Relaxed surfaces of Zr2Rh5Ga (Pbam)

Miller indices refer to the conventional cell with roughly a = 5.6 Å, b = 11.0 Å, c = 4.1 Å. A slab's termination, or an adsorbate's site, needn't be the most stable one. Unless it was free, the lattice is the bulk crystal's, which may come from another functional.

A (201) slab (8 Ga, 40 Rh and 16 Zr atoms), relaxed in r2SCAN:
64
Lattice="9.7929 0 0 0 10.9322 0 0 0 22.3837" pbc="T T F"
Rh 5.545 1.245 7.647
Zr 0.595 1.503 7.6
Rh 3.014 2.619 7.572
Rh 7.911 2.847 7.572
Zr 5.492 3.963 7.6
Rh 0.649 4.221 7.647
Ga 8.158 5.478 7.73
Ga 3.262 10.92 7.73
Rh 3.251 5.481 7.874
Rh 8.147 10.917 7.874
Rh 8.333 8.132 8.025
Rh 3.437 8.266 8.025
Rh 5.837 6.626 8.099
Zr 0.977 6.974 8.079
Zr 5.874 9.425 8.079
Rh 0.94 9.772 8.099
Zr 7.081 1.519 9.743
Zr 2.185 3.947 9.743
Rh 2.163 1.192 9.823
Rh 9.535 2.704 9.806
Rh 4.639 2.762 9.806
Rh 7.059 4.274 9.823
Rh 4.778 0 10.068
Ga 9.68 0.002 10.095
Ga 4.784 5.464 10.095
Rh 9.675 5.466 10.068
Zr 7.427 6.981 10.249
Zr 2.53 9.417 10.249
Rh 2.481 6.676 10.308
Rh 0.046 8.222 10.299
Rh 4.943 8.177 10.299
Rh 7.378 9.722 10.308
Rh 8.635 1.21 12.076
Zr 3.69 1.515 12.135
Rh 6.174 2.711 12.085
Rh 1.277 2.755 12.085
Zr 8.586 3.951 12.135
Rh 3.738 4.256 12.076
Rh 1.442 0 12.316
Ga 1.436 5.468 12.289
Rh 6.338 5.466 12.316
Ga 6.333 10.931 12.289
Rh 8.953 6.658 12.561
Zr 4.035 6.985 12.641
Rh 1.581 8.17 12.577
Rh 6.478 8.228 12.577
Zr 8.932 9.414 12.641
Rh 4.057 9.74 12.561
Rh 5.28 1.16 14.285
Zr 0.346 1.508 14.305
Zr 5.243 3.959 14.305
Rh 0.383 4.306 14.285
Rh 2.783 2.666 14.358
Rh 7.68 2.8 14.358
Rh 7.866 0.015 14.509
Rh 2.969 5.451 14.509
Ga 2.958 0.012 14.653
Ga 7.855 5.454 14.653
Rh 5.571 6.711 14.737
Rh 0.675 9.688 14.737
Zr 0.728 6.97 14.784
Rh 8.102 8.085 14.811
Rh 3.205 8.313 14.811
Zr 5.625 9.429 14.784

A (201) slab with H added as an adsorbate (8 Ga, 1 H, 40 Rh and 16 Zr atoms), relaxed in r2SCAN with the first 32 atoms held:
65
Lattice="9.7929 0 0 0 10.9322 0 0 0 22.3837" pbc="T T F"
Zr 0.595 1.503 6.35
Rh 3.014 2.619 6.322
Rh 7.911 2.847 6.322
Zr 5.492 3.963 6.35
Rh 5.545 1.245 6.397
Rh 0.649 4.221 6.397
Ga 8.158 5.478 6.48
Ga 3.262 10.92 6.48
Rh 3.251 5.481 6.624
Rh 8.147 10.917 6.624
Rh 5.837 6.626 6.849
Zr 0.977 6.974 6.829
Rh 8.333 8.132 6.775
Rh 3.437 8.266 6.775
Zr 5.874 9.425 6.829
Rh 0.94 9.772 6.849
Zr 7.081 1.519 8.493
Zr 2.185 3.947 8.493
Rh 2.163 1.192 8.573
Rh 9.535 2.704 8.556
Rh 4.639 2.762 8.556
Rh 7.059 4.274 8.573
Rh 4.778 0 8.818
Ga 9.68 0.002 8.845
Ga 4.784 5.464 8.845
Rh 9.675 5.466 8.818
Zr 7.427 6.981 8.999
Rh 0.046 8.222 9.049
Rh 4.943 8.177 9.049
Zr 2.53 9.417 8.999
Rh 2.481 6.676 9.058
Rh 7.378 9.722 9.058
Rh 8.634 1.215 10.825
Rh 6.173 2.708 10.831
Rh 1.277 2.755 10.832
Rh 3.739 4.254 10.83
Zr 3.688 1.513 10.887
Zr 8.588 3.955 10.886
Ga 6.332 0.001 11.039
Ga 1.445 5.47 11.046
Rh 1.44 0.003 11.067
Rh 6.34 5.464 11.071
Rh 8.957 6.658 11.305
Rh 1.583 8.171 11.328
Rh 6.479 8.229 11.326
Rh 4.056 9.737 11.317
Zr 4.038 6.982 11.388
Zr 8.93 9.412 11.389
Rh 5.275 1.158 13.038
Rh 0.39 4.305 13.031
Zr 0.344 1.51 13.056
Rh 2.779 2.667 13.103
Rh 7.685 2.804 13.106
Zr 5.244 3.948 13.06
Rh 7.87 0.02 13.258
Rh 2.98 5.458 13.314
Ga 7.853 5.458 13.401
Ga 2.959 10.93 13.405
Rh 5.564 6.711 13.517
Zr 0.728 6.97 13.533
Zr 5.637 9.437 13.532
Rh 0.675 9.681 13.481
Rh 8.1 8.085 13.552
Rh 3.212 8.289 13.592
H 3.878 6.69 14.348

A (201) slab with H added as an adsorbate (8 Ga, 1 H, 40 Rh and 16 Zr atoms), relaxed in r2SCAN with the first 32 atoms held:
65
Lattice="9.7929 0 0 0 10.9322 0 0 0 22.3837" pbc="T T F"
Zr 0.595 1.503 6.35
Rh 3.014 2.619 6.322
Rh 7.911 2.847 6.322
Zr 5.492 3.963 6.35
Rh 5.545 1.245 6.397
Rh 0.649 4.221 6.397
Ga 8.158 5.478 6.48
Ga 3.262 10.92 6.48
Rh 3.251 5.481 6.624
Rh 8.147 10.917 6.624
Rh 5.837 6.626 6.849
Zr 0.977 6.974 6.829
Rh 8.333 8.132 6.775
Rh 3.437 8.266 6.775
Zr 5.874 9.425 6.829
Rh 0.94 9.772 6.849
Zr 7.081 1.519 8.493
Zr 2.185 3.947 8.493
Rh 2.163 1.192 8.573
Rh 9.535 2.704 8.556
Rh 4.639 2.762 8.556
Rh 7.059 4.274 8.573
Rh 4.778 0 8.818
Ga 9.68 0.002 8.845
Ga 4.784 5.464 8.845
Rh 9.675 5.466 8.818
Zr 7.427 6.981 8.999
Rh 0.046 8.222 9.049
Rh 4.943 8.177 9.049
Zr 2.53 9.417 8.999
Rh 2.481 6.676 9.058
Rh 7.378 9.722 9.058
Rh 8.635 1.213 10.828
Rh 6.174 2.708 10.833
Rh 1.276 2.757 10.833
Rh 3.738 4.253 10.825
Zr 3.688 1.51 10.887
Zr 8.583 3.954 10.885
Ga 1.44 5.459 11.032
Ga 6.335 10.931 11.042
Rh 1.44 0.003 11.073
Rh 6.338 5.464 11.069
Rh 8.956 6.66 11.323
Rh 1.583 8.178 11.326
Rh 6.481 8.231 11.33
Rh 4.059 9.738 11.311
Zr 4.037 6.987 11.389
Zr 8.928 9.417 11.397
Rh 5.278 1.163 13.033
Rh 0.387 4.311 13.035
Zr 0.345 1.507 13.069
Rh 2.782 2.656 13.109
Rh 7.679 2.814 13.103
Zr 5.245 3.955 13.06
Rh 7.868 0.029 13.26
Rh 2.992 5.428 13.267
Ga 7.856 5.464 13.409
Ga 2.945 10.925 13.393
Rh 5.577 6.71 13.477
Zr 0.771 6.953 13.509
Zr 5.642 9.43 13.538
Rh 0.65 9.699 13.509
Rh 8.098 8.122 13.588
Rh 3.227 8.297 13.56
H 9.444 8.66 14.639

A (201) slab with OH added as an adsorbate (8 Ga, 1 H, 1 O, 40 Rh and 16 Zr atoms), relaxed in r2SCAN with the first 32 atoms held:
66
Lattice="9.7929 0 0 0 10.9322 0 0 0 22.3837" pbc="T T F"
Zr 0.595 1.503 6.35
Rh 3.014 2.619 6.322
Rh 7.911 2.847 6.322
Zr 5.492 3.963 6.35
Rh 5.545 1.245 6.397
Rh 0.649 4.221 6.397
Ga 8.158 5.478 6.48
Ga 3.262 10.92 6.48
Rh 3.251 5.481 6.624
Rh 8.147 10.917 6.624
Rh 5.837 6.626 6.849
Zr 0.977 6.974 6.829
Rh 8.333 8.132 6.775
Rh 3.437 8.266 6.775
Zr 5.874 9.425 6.829
Rh 0.94 9.772 6.849
Zr 7.081 1.519 8.493
Zr 2.185 3.947 8.493
Rh 2.163 1.192 8.573
Rh 9.535 2.704 8.556
Rh 4.639 2.762 8.556
Rh 7.059 4.274 8.573
Rh 4.778 0 8.818
Ga 9.68 0.002 8.845
Ga 4.784 5.464 8.845
Rh 9.675 5.466 8.818
Zr 7.427 6.981 8.999
Rh 0.046 8.222 9.049
Rh 4.943 8.177 9.049
Zr 2.53 9.417 8.999
Rh 2.481 6.676 9.058
Rh 7.378 9.722 9.058
Rh 8.64 1.199 10.847
Rh 6.176 2.709 10.832
Rh 1.277 2.752 10.833
Rh 3.733 4.253 10.82
Zr 3.699 1.507 10.887
Zr 8.589 3.952 10.884
Ga 1.43 5.471 11.037
Rh 1.448 0.004 11.062
Rh 6.339 5.464 11.064
Ga 6.342 10.91 11.06
Rh 8.947 6.675 11.323
Rh 1.586 8.166 11.322
Rh 6.476 8.233 11.338
Rh 4.046 9.727 11.287
Zr 4.04 6.982 11.382
Zr 8.953 9.412 11.376
Rh 5.278 1.155 13.024
Zr 5.236 3.952 13.05
Rh 0.391 4.296 13.037
Zr 0.342 1.498 13.059
Rh 2.781 2.665 13.108
Rh 7.67 2.806 13.099
Rh 7.931 0.015 13.271
Rh 2.967 5.441 13.254
Ga 2.974 0.005 13.398
Ga 7.849 5.455 13.4
Rh 5.555 6.693 13.478
Zr 0.715 6.956 13.543
Rh 0.723 9.68 13.464
Rh 8.148 8.072 13.589
Rh 3.2 8.292 13.56
Zr 5.586 9.404 13.612
O 7.151 9.641 14.988
H 7.473 9.773 15.881

A (041) slab (8 Ga, 40 Rh and 16 Zr atoms), relaxed in r2SCAN:
64
Lattice="5.5187 0 0 0 19.5268 0 0 0 22.0562" pbc="T T F"
Ga 0.01 1.403 7.592
Rh 4.437 3.746 7.604
Zr 4.491 8.616 7.585
Ga 2.75 11.166 7.592
Rh 3.841 13.51 7.604
Zr 3.787 18.379 7.585
Rh 2.785 1.315 7.67
Rh 0.344 6.277 7.666
Rh 3.046 6.284 7.728
Rh 5.493 11.078 7.67
Rh 2.416 16.041 7.666
Rh 5.232 16.048 7.728
Zr 1.702 3.901 7.807
Rh 1.732 8.797 7.84
Zr 1.057 13.665 7.807
Rh 1.028 18.56 7.84
Zr 4.47 5.29 9.712
Zr 3.808 15.054 9.712
Rh 4.445 0.366 9.762
Rh 3.833 10.129 9.762
Rh 0.319 2.881 9.882
Rh 3.073 2.944 9.915
Ga 2.745 7.792 9.925
Rh 5.508 7.801 9.89
Rh 2.44 12.645 9.882
Rh 5.205 12.707 9.915
Ga 0.014 17.555 9.925
Rh 2.77 17.564 9.89
Zr 1.704 0.566 9.967
Rh 1.667 5.418 10.048
Zr 1.055 10.33 9.967
Rh 1.092 15.181 10.048
Rh 3.852 6.823 12.008
Rh 4.426 16.587 12.008
Zr 4.463 1.911 12.089
Ga 2.773 4.449 12.131
Rh 2.446 9.297 12.141
Zr 3.815 11.675 12.089
Ga 5.505 14.213 12.131
Rh 0.313 19.061 12.141
Rh 0.01 4.44 12.166
Rh 5.199 9.36 12.174
Rh 2.749 14.204 12.166
Rh 3.079 19.123 12.174
Rh 1.686 2.112 12.294
Zr 1.049 6.951 12.344
Rh 1.074 11.875 12.294
Zr 1.71 16.714 12.344
Rh 3.787 3.444 14.216
Zr 3.816 8.34 14.249
Rh 4.491 13.208 14.216
Zr 4.462 18.103 14.249
Rh 2.473 5.957 14.329
Rh 0.286 15.72 14.329
Rh 0.026 1.163 14.386
Rh 5.175 5.964 14.39
Rh 2.733 10.926 14.386
Rh 3.103 15.727 14.39
Ga 2.769 1.075 14.464
Zr 1.028 3.625 14.471
Rh 1.082 8.495 14.452
Ga 5.509 10.838 14.464
Zr 1.732 13.389 14.471
Rh 1.678 18.258 14.452

A (041) slab with H added as an adsorbate (16 Ga, 1 H, 80 Rh and 32 Zr atoms), relaxed in r2SCAN with the first 64 atoms held:
129
Lattice="11.0373 0 0 0 19.5268 0 0 0 22.0562" pbc="T T F"
Ga 0.01 1.403 6.342
Ga 5.528 1.403 6.342
Zr 4.491 8.616 6.335
Zr 10.01 8.616 6.335
Ga 2.75 11.166 6.342
Ga 8.268 11.166 6.342
Zr 3.787 18.379 6.335
Zr 9.306 18.379 6.335
Rh 2.785 1.315 6.42
Rh 8.304 1.315 6.42
Rh 4.437 3.746 6.354
Rh 9.956 3.746 6.354
Rh 0.344 6.277 6.416
Rh 5.862 6.277 6.416
Rh 5.493 11.078 6.42
Rh 11.011 11.078 6.42
Rh 3.841 13.51 6.354
Rh 9.36 13.51 6.354
Rh 2.416 16.041 6.416
Rh 7.934 16.041 6.416
Rh 3.046 6.284 6.478
Rh 8.564 6.284 6.478
Rh 5.232 16.048 6.478
Rh 10.751 16.048 6.478
Zr 1.702 3.901 6.557
Zr 7.221 3.901 6.557
Rh 1.732 8.797 6.59
Rh 7.25 8.797 6.59
Zr 1.057 13.665 6.557
Zr 6.576 13.665 6.557
Rh 1.028 18.56 6.59
Rh 6.546 18.56 6.59
Rh 4.445 0.366 8.512
Rh 9.964 0.366 8.512
Zr 4.47 5.29 8.462
Zr 9.988 5.29 8.462
Rh 3.833 10.129 8.512
Rh 9.352 10.129 8.512
Zr 3.808 15.054 8.462
Zr 9.327 15.054 8.462
Rh 0.319 2.881 8.632
Rh 5.838 2.881 8.632
Rh 5.508 7.801 8.64
Rh 11.027 7.801 8.64
Rh 2.44 12.645 8.632
Rh 7.959 12.645 8.632
Rh 2.77 17.564 8.64
Rh 8.288 17.564 8.64
Zr 1.704 0.566 8.717
Zr 7.223 0.566 8.717
Rh 3.073 2.944 8.665
Rh 8.591 2.944 8.665
Ga 2.745 7.792 8.675
Ga 8.264 7.792 8.675
Zr 1.055 10.33 8.717
Zr 6.574 10.33 8.717
Rh 5.205 12.707 8.665
Rh 10.724 12.707 8.665
Ga 0.014 17.555 8.675
Ga 5.533 17.555 8.675
Rh 1.667 5.418 8.798
Rh 7.186 5.418 8.798
Rh 1.092 15.181 8.798
Rh 6.611 15.181 8.798
Zr 4.462 1.914 10.838
Zr 9.982 1.912 10.839
Rh 3.852 6.825 10.764
Rh 9.374 6.827 10.752
Zr 3.813 11.673 10.84
Zr 9.333 11.675 10.838
Rh 4.422 16.589 10.758
Rh 9.94 16.589 10.759
Rh 0.011 4.442 10.922
Rh 5.531 4.443 10.914
Ga 8.292 4.448 10.877
Ga 2.769 4.453 10.886
Rh 2.446 9.298 10.889
Rh 7.966 9.3 10.889
Rh 5.202 9.36 10.92
Rh 10.719 9.357 10.929
Rh 2.748 14.205 10.915
Ga 5.504 14.213 10.881
Rh 8.267 14.204 10.917
Ga 11.022 14.214 10.881
Rh 0.31 19.06 10.889
Rh 3.076 19.123 10.925
Rh 5.829 19.062 10.892
Rh 8.595 19.124 10.924
Rh 1.684 2.11 11.041
Rh 7.203 2.114 11.046
Rh 1.073 11.88 11.041
Rh 6.591 11.875 11.047
Zr 1.049 6.95 11.092
Zr 6.568 6.953 11.094
Zr 1.708 16.715 11.095
Zr 7.226 16.716 11.095
Rh 9.304 3.448 12.958
Rh 3.789 3.454 12.96
Zr 3.818 8.343 13.001
Zr 9.326 8.336 13.006
Rh 4.49 13.209 12.962
Rh 10.014 13.204 12.961
Zr 4.461 18.103 13
Zr 9.979 18.103 13
Rh 0.024 1.166 13.134
Rh 5.539 1.167 13.135
Rh 8 5.948 13.059
Rh 2.473 5.965 13.128
Rh 5.179 5.957 13.133
Rh 2.733 10.926 13.129
Rh 8.256 10.927 13.134
Rh 0.282 15.719 13.074
Rh 3.097 15.725 13.141
Rh 5.802 15.717 13.075
Rh 8.616 15.725 13.141
Ga 2.77 1.08 13.213
Ga 8.285 1.076 13.212
Zr 1.025 3.619 13.223
Zr 6.543 3.625 13.227
Rh 10.703 5.974 13.192
Rh 1.081 8.481 13.232
Rh 6.601 8.488 13.205
Ga 0 10.826 13.204
Ga 5.509 10.834 13.214
Zr 1.733 13.387 13.225
Zr 7.251 13.386 13.225
Rh 1.674 18.262 13.202
Rh 7.195 18.259 13.204
H 1.077 6.767 14.06

A (041) slab with H added as an adsorbate (16 Ga, 1 H, 80 Rh and 32 Zr atoms), relaxed in r2SCAN with the first 64 atoms held:
129
Lattice="11.0373 0 0 0 19.5268 0 0 0 22.0562" pbc="T T F"
Ga 0.01 1.403 6.342
Ga 5.528 1.403 6.342
Zr 4.491 8.616 6.335
Zr 10.01 8.616 6.335
Ga 2.75 11.166 6.342
Ga 8.268 11.166 6.342
Zr 3.787 18.379 6.335
Zr 9.306 18.379 6.335
Rh 2.785 1.315 6.42
Rh 8.304 1.315 6.42
Rh 4.437 3.746 6.354
Rh 9.956 3.746 6.354
Rh 0.344 6.277 6.416
Rh 5.862 6.277 6.416
Rh 5.493 11.078 6.42
Rh 11.011 11.078 6.42
Rh 3.841 13.51 6.354
Rh 9.36 13.51 6.354
Rh 2.416 16.041 6.416
Rh 7.934 16.041 6.416
Rh 3.046 6.284 6.478
Rh 8.564 6.284 6.478
Rh 5.232 16.048 6.478
Rh 10.751 16.048 6.478
Zr 1.702 3.901 6.557
Zr 7.221 3.901 6.557
Rh 1.732 8.797 6.59
Rh 7.25 8.797 6.59
Zr 1.057 13.665 6.557
Zr 6.576 13.665 6.557
Rh 1.028 18.56 6.59
Rh 6.546 18.56 6.59
Rh 4.445 0.366 8.512
Rh 9.964 0.366 8.512
Zr 4.47 5.29 8.462
Zr 9.988 5.29 8.462
Rh 3.833 10.129 8.512
Rh 9.352 10.129 8.512
Zr 3.808 15.054 8.462
Zr 9.327 15.054 8.462
Rh 0.319 2.881 8.632
Rh 5.838 2.881 8.632
Rh 5.508 7.801 8.64
Rh 11.027 7.801 8.64
Rh 2.44 12.645 8.632
Rh 7.959 12.645 8.632
Rh 2.77 17.564 8.64
Rh 8.288 17.564 8.64
Zr 1.704 0.566 8.717
Zr 7.223 0.566 8.717
Rh 3.073 2.944 8.665
Rh 8.591 2.944 8.665
Ga 2.745 7.792 8.675
Ga 8.264 7.792 8.675
Zr 1.055 10.33 8.717
Zr 6.574 10.33 8.717
Rh 5.205 12.707 8.665
Rh 10.724 12.707 8.665
Ga 0.014 17.555 8.675
Ga 5.533 17.555 8.675
Rh 1.667 5.418 8.798
Rh 7.186 5.418 8.798
Rh 1.092 15.181 8.798
Rh 6.611 15.181 8.798
Zr 4.461 1.913 10.84
Zr 9.979 1.911 10.838
Rh 3.854 6.826 10.763
Rh 9.38 6.82 10.757
Zr 3.813 11.676 10.838
Zr 9.333 11.675 10.839
Rh 4.421 16.589 10.759
Rh 9.939 16.589 10.758
Rh 0.013 4.44 10.924
Rh 5.529 4.442 10.915
Ga 8.293 4.447 10.878
Ga 2.773 4.455 10.886
Rh 2.447 9.296 10.891
Rh 7.968 9.297 10.891
Rh 5.201 9.359 10.923
Rh 10.721 9.358 10.924
Rh 2.749 14.206 10.916
Ga 5.503 14.214 10.881
Rh 8.266 14.205 10.916
Ga 11.02 14.215 10.88
Rh 0.31 19.059 10.889
Rh 3.075 19.123 10.924
Rh 5.828 19.061 10.891
Rh 8.595 19.123 10.924
Rh 1.681 2.109 11.038
Rh 7.201 2.112 11.043
Rh 1.073 11.883 11.038
Rh 6.592 11.876 11.044
Zr 1.053 6.949 11.106
Zr 6.57 6.953 11.095
Zr 1.707 16.715 11.096
Zr 7.225 16.716 11.094
Rh 3.793 3.445 12.961
Rh 9.303 3.439 12.962
Zr 3.814 8.34 13.002
Zr 9.335 8.345 13.007
Rh 4.489 13.211 12.965
Rh 10.008 13.211 12.964
Zr 4.461 18.105 13
Zr 9.977 18.101 13
Rh 0.022 1.162 13.136
Rh 5.543 1.164 13.137
Rh 7.997 5.947 13.059
Rh 2.472 5.975 13.121
Rh 5.177 5.959 13.13
Rh 2.734 10.932 13.13
Rh 8.254 10.93 13.136
Rh 0.28 15.72 13.076
Rh 3.098 15.729 13.141
Rh 5.8 15.72 13.076
Rh 8.615 15.728 13.141
Ga 2.767 1.078 13.215
Ga 8.284 1.073 13.213
Zr 1.029 3.604 13.219
Zr 6.546 3.624 13.227
Rh 10.696 5.984 13.177
Rh 1.082 8.508 13.206
Rh 6.602 8.492 13.205
Ga 5.509 10.837 13.21
Ga 11.031 10.841 13.206
Zr 1.732 13.389 13.223
Zr 7.25 13.388 13.224
Rh 1.672 18.263 13.201
Rh 7.193 18.259 13.203
H 1.076 5.743 14.238

A (041) slab with OH added as an adsorbate (16 Ga, 1 H, 1 O, 80 Rh and 32 Zr atoms), relaxed in r2SCAN with the first 64 atoms held:
130
Lattice="11.0373 0 0 0 19.5268 0 0 0 22.0562" pbc="T T F"
Ga 0.01 1.403 6.342
Ga 5.528 1.403 6.342
Zr 4.491 8.616 6.335
Zr 10.01 8.616 6.335
Ga 2.75 11.166 6.342
Ga 8.268 11.166 6.342
Zr 3.787 18.379 6.335
Zr 9.306 18.379 6.335
Rh 2.785 1.315 6.42
Rh 8.304 1.315 6.42
Rh 4.437 3.746 6.354
Rh 9.956 3.746 6.354
Rh 0.344 6.277 6.416
Rh 5.862 6.277 6.416
Rh 5.493 11.078 6.42
Rh 11.011 11.078 6.42
Rh 3.841 13.51 6.354
Rh 9.36 13.51 6.354
Rh 2.416 16.041 6.416
Rh 7.934 16.041 6.416
Rh 3.046 6.284 6.478
Rh 8.564 6.284 6.478
Rh 5.232 16.048 6.478
Rh 10.751 16.048 6.478
Zr 1.702 3.901 6.557
Zr 7.221 3.901 6.557
Rh 1.732 8.797 6.59
Rh 7.25 8.797 6.59
Zr 1.057 13.665 6.557
Zr 6.576 13.665 6.557
Rh 1.028 18.56 6.59
Rh 6.546 18.56 6.59
Rh 4.445 0.366 8.512
Rh 9.964 0.366 8.512
Zr 4.47 5.29 8.462
Zr 9.988 5.29 8.462
Rh 3.833 10.129 8.512
Rh 9.352 10.129 8.512
Zr 3.808 15.054 8.462
Zr 9.327 15.054 8.462
Rh 0.319 2.881 8.632
Rh 5.838 2.881 8.632
Rh 5.508 7.801 8.64
Rh 11.027 7.801 8.64
Rh 2.44 12.645 8.632
Rh 7.959 12.645 8.632
Rh 2.77 17.564 8.64
Rh 8.288 17.564 8.64
Zr 1.704 0.566 8.717
Zr 7.223 0.566 8.717
Rh 3.073 2.944 8.665
Rh 8.591 2.944 8.665
Ga 2.745 7.792 8.675
Ga 8.264 7.792 8.675
Zr 1.055 10.33 8.717
Zr 6.574 10.33 8.717
Rh 5.205 12.707 8.665
Rh 10.724 12.707 8.665
Ga 0.014 17.555 8.675
Ga 5.533 17.555 8.675
Rh 1.667 5.418 8.798
Rh 7.186 5.418 8.798
Rh 1.092 15.181 8.798
Rh 6.611 15.181 8.798
Zr 4.466 1.916 10.839
Zr 9.98 1.918 10.837
Rh 3.856 6.824 10.757
Rh 9.376 6.826 10.758
Zr 3.814 11.678 10.837
Zr 9.342 11.677 10.841
Rh 4.404 16.573 10.798
Rh 9.955 16.589 10.783
Rh 0.01 4.444 10.915
Rh 5.533 4.443 10.916
Ga 2.777 4.452 10.88
Ga 8.292 4.452 10.881
Rh 2.45 9.292 10.889
Rh 7.971 9.295 10.888
Rh 5.201 9.359 10.925
Rh 10.72 9.354 10.925
Ga 0.007 14.218 10.899
Rh 2.735 14.202 10.934
Ga 5.505 14.205 10.875
Rh 8.276 14.202 10.909
Rh 0.306 19.071 10.886
Rh 3.081 19.135 10.919
Rh 5.83 19.059 10.889
Rh 8.595 19.126 10.922
Rh 1.686 2.119 11.038
Rh 7.204 2.113 11.043
Rh 1.084 11.86 11.025
Rh 6.6 11.871 11.038
Zr 1.053 6.95 11.096
Zr 6.571 6.954 11.093
Zr 1.701 16.745 11.077
Zr 7.225 16.717 11.087
Rh 9.306 3.45 12.967
Rh 3.794 3.454 12.966
Zr 3.825 8.327 13
Zr 9.337 8.341 13.001
Rh 4.499 13.187 12.958
Rh 10.014 13.201 12.954
Zr 4.463 18.113 13.018
Zr 9.984 18.109 13.004
Rh 0.022 1.177 13.134
Rh 5.55 1.169 13.14
Rh 2.48 5.957 13.08
Rh 5.185 5.967 13.142
Rh 7.998 5.959 13.076
Rh 10.699 5.967 13.142
Rh 2.742 10.913 13.14
Rh 8.251 10.921 13.136
Rh 5.811 15.701 13.058
Rh 8.608 15.724 13.117
Rh 0.278 15.786 13.104
Ga 2.78 1.098 13.215
Ga 8.286 1.078 13.213
Zr 1.027 3.628 13.22
Zr 6.55 3.627 13.224
Rh 1.088 8.497 13.201
Rh 6.607 8.496 13.203
Ga 0.003 10.839 13.206
Ga 5.52 10.833 13.208
Zr 7.258 13.387 13.217
Rh 3.107 15.821 13.151
Rh 1.677 18.322 13.185
Rh 7.197 18.261 13.201
Zr 1.761 13.337 13.285
O 1.658 14.941 14.668
H 1.636 15.286 15.562

A (041) slab with OH added as an adsorbate (16 Ga, 1 H, 1 O, 80 Rh and 32 Zr atoms), relaxed in r2SCAN with the first 64 atoms held:
130
Lattice="11.0373 0 0 0 19.5268 0 0 0 22.0562" pbc="T T F"
Ga 0.01 1.403 6.342
Ga 5.528 1.403 6.342
Zr 4.491 8.616 6.335
Zr 10.01 8.616 6.335
Ga 2.75 11.166 6.342
Ga 8.268 11.166 6.342
Zr 3.787 18.379 6.335
Zr 9.306 18.379 6.335
Rh 2.785 1.315 6.42
Rh 8.304 1.315 6.42
Rh 4.437 3.746 6.354
Rh 9.956 3.746 6.354
Rh 0.344 6.277 6.416
Rh 5.862 6.277 6.416
Rh 5.493 11.078 6.42
Rh 11.011 11.078 6.42
Rh 3.841 13.51 6.354
Rh 9.36 13.51 6.354
Rh 2.416 16.041 6.416
Rh 7.934 16.041 6.416
Rh 3.046 6.284 6.478
Rh 8.564 6.284 6.478
Rh 5.232 16.048 6.478
Rh 10.751 16.048 6.478
Zr 1.702 3.901 6.557
Zr 7.221 3.901 6.557
Rh 1.732 8.797 6.59
Rh 7.25 8.797 6.59
Zr 1.057 13.665 6.557
Zr 6.576 13.665 6.557
Rh 1.028 18.56 6.59
Rh 6.546 18.56 6.59
Rh 4.445 0.366 8.512
Rh 9.964 0.366 8.512
Zr 4.47 5.29 8.462
Zr 9.988 5.29 8.462
Rh 3.833 10.129 8.512
Rh 9.352 10.129 8.512
Zr 3.808 15.054 8.462
Zr 9.327 15.054 8.462
Rh 0.319 2.881 8.632
Rh 5.838 2.881 8.632
Rh 5.508 7.801 8.64
Rh 11.027 7.801 8.64
Rh 2.44 12.645 8.632
Rh 7.959 12.645 8.632
Rh 2.77 17.564 8.64
Rh 8.288 17.564 8.64
Zr 1.704 0.566 8.717
Zr 7.223 0.566 8.717
Rh 3.073 2.944 8.665
Rh 8.591 2.944 8.665
Ga 2.745 7.792 8.675
Ga 8.264 7.792 8.675
Zr 1.055 10.33 8.717
Zr 6.574 10.33 8.717
Rh 5.205 12.707 8.665
Rh 10.724 12.707 8.665
Ga 0.014 17.555 8.675
Ga 5.533 17.555 8.675
Rh 1.667 5.418 8.798
Rh 7.186 5.418 8.798
Rh 1.092 15.181 8.798
Rh 6.611 15.181 8.798
Zr 4.455 1.92 10.835
Zr 9.992 1.929 10.833
Rh 3.85 6.822 10.754
Rh 9.366 6.828 10.761
Zr 3.813 11.677 10.839
Zr 9.33 11.677 10.84
Rh 4.423 16.587 10.757
Rh 9.941 16.589 10.757
Rh 0.017 4.449 10.927
Ga 2.728 4.44 10.897
Rh 5.525 4.442 10.912
Ga 8.293 4.452 10.878
Rh 2.445 9.3 10.89
Rh 7.963 9.299 10.89
Rh 5.197 9.36 10.922
Rh 10.715 9.366 10.923
Rh 2.748 14.204 10.916
Ga 5.503 14.213 10.881
Rh 8.265 14.205 10.916
Ga 11.02 14.212 10.881
Rh 0.31 19.06 10.893
Rh 3.079 19.114 10.92
Rh 5.828 19.059 10.886
Rh 8.598 19.126 10.924
Rh 1.676 2.12 11.044
Rh 7.203 2.116 11.04
Rh 1.073 11.877 11.043
Rh 6.591 11.876 11.043
Zr 1.043 6.961 11.074
Zr 6.563 6.954 11.091
Zr 1.706 16.711 11.093
Zr 7.227 16.716 11.094
Rh 3.772 3.448 12.951
Rh 9.304 3.456 12.957
Rh 2.462 5.956 13.039
Zr 3.813 8.336 12.996
Zr 9.324 8.344 13.003
Rh 4.488 13.208 12.966
Rh 10.005 13.209 12.966
Zr 4.46 18.098 12.996
Zr 9.976 18.092 13.001
Rh 11.035 1.14 13.115
Rh 5.55 1.158 13.127
Rh 5.17 5.959 13.134
Rh 7.978 5.953 13.073
Rh 10.669 5.98 13.111
Rh 2.733 10.925 13.135
Rh 8.246 10.929 13.136
Rh 0.283 15.714 13.076
Rh 3.1 15.724 13.143
Rh 5.802 15.718 13.075
Rh 8.615 15.725 13.143
Ga 2.751 1.065 13.159
Ga 8.283 1.076 13.195
Zr 6.535 3.622 13.219
Rh 1.077 8.495 13.191
Rh 6.594 8.495 13.203
Ga 5.504 10.838 13.213
Ga 11.025 10.84 13.212
Zr 1.731 13.385 13.224
Zr 7.247 13.386 13.225
Rh 1.676 18.25 13.201
Rh 7.19 18.262 13.201
Zr 1.013 3.61 13.556
O 1.07 3.709 15.472
H 0.969 3.799 16.417
